Relaxed surfaces of La3InO6 (Cmc21)

Miller indices refer to the conventional cell with roughly a = 9.5 Å, b = 12.0 Å, c = 5.9 Å. A slab's termination, or an adsorbate's site, needn't be the most stable one. Unless it was free, the lattice is the bulk crystal's, which may come from another functional.

A (110) slab (4 In, 12 La and 24 O atoms), relaxed in r2SCAN+rVV10:
40
Lattice="5.8279 0 0 0 7.5728 0 0 0 29.9437" pbc="T T F"
O 1.633 2.943 8.127
La 2.53 0.853 8.36
O 1.512 6.438 8.386
In 2.446 4.68 8.868
O 4.422 4.844 9.298
O 4.235 0.868 9.856
La 5.629 2.882 9.929
O 1.321 1.03 10.279
La 5.802 6.58 10.448
O 1.379 4.51 10.713
O 4.347 3.08 11.931
La 2.921 0.947 12.078
O 4.245 6.524 12.331
O 1.328 6.758 12.554
La 2.671 4.794 12.698
O 1.611 2.616 13.344
In 5.454 2.885 13.68
O 4.326 1.231 14.259
La 5.594 6.747 14.298
O 4.478 4.35 14.777
O 1.564 4.929 15.166
La 2.68 2.531 15.645
O 1.412 0.475 15.684
In 2.54 6.393 16.263
O 4.525 6.662 16.599
La 5.585 4.485 17.245
O 4.242 2.521 17.39
O 1.331 2.754 17.613
La 0.007 0.759 17.866
O 1.433 6.198 18.013
O 4.293 4.768 19.23
La 2.888 2.698 19.496
O 4.235 0.675 19.665
La 2.715 6.397 20.015
O 1.321 0.837 20.088
O 1.508 4.435 20.646
In 5.36 4.598 21.075
La 5.444 0.853 21.583
O 4.426 2.841 21.558
O 4.547 6.335 21.816

A (110) slab (6 In, 18 La and 36 O atoms), relaxed in r2SCAN+rVV10 with the first 26 atoms held:
60
Lattice="5.8279 0 0 0 7.5728 0 0 0 37.3219" pbc="T T F"
O 4.329 1.262 14.211
La 5.575 6.777 14.315
O 4.456 4.354 14.745
O 1.542 4.924 15.198
La 2.661 2.501 15.629
O 1.415 0.444 15.733
In 2.52 6.357 16.338
O 4.512 6.665 16.583
La 5.575 4.48 17.203
O 4.236 2.515 17.385
O 1.322 2.766 17.585
La 0 0.744 17.896
O 1.415 6.141 18.091
O 4.329 4.843 19.231
La 2.914 2.667 19.426
O 4.236 0.645 19.737
O 1.322 0.896 19.937
La 2.661 6.504 20.119
O 1.598 4.319 20.739
In 5.434 4.627 20.984
O 4.329 2.968 21.589
La 5.575 0.91 21.693
O 4.456 6.06 22.124
O 1.542 6.63 22.577
La 2.661 4.207 23.007
O 1.415 2.149 23.111
O 1.636 2.951 8.126
La 2.522 0.855 8.353
O 1.506 6.442 8.392
In 2.444 4.688 8.877
O 4.423 4.86 9.285
O 4.225 0.875 9.85
La 5.621 2.892 9.908
O 1.308 1.037 10.271
La 5.796 6.586 10.453
O 1.37 4.514 10.719
O 4.333 3.106 11.899
La 2.916 0.958 12.059
O 4.235 6.535 12.331
O 1.319 6.772 12.566
La 2.662 4.812 12.711
O 1.607 2.618 13.349
In 5.449 2.917 13.64
In 2.535 0.494 23.682
O 4.521 0.793 23.972
La 5.576 6.172 24.611
O 4.233 4.212 24.756
O 1.321 4.449 24.99
La 0.002 2.453 25.263
O 1.419 0.305 25.423
O 4.284 6.47 26.603
La 2.882 4.398 26.869
O 4.222 2.374 27.051
La 2.707 0.519 27.414
O 1.311 2.536 27.472
O 1.509 6.124 28.037
In 5.358 6.296 28.445
O 4.42 4.542 28.93
La 5.436 2.556 28.969
O 4.55 0.46 29.196
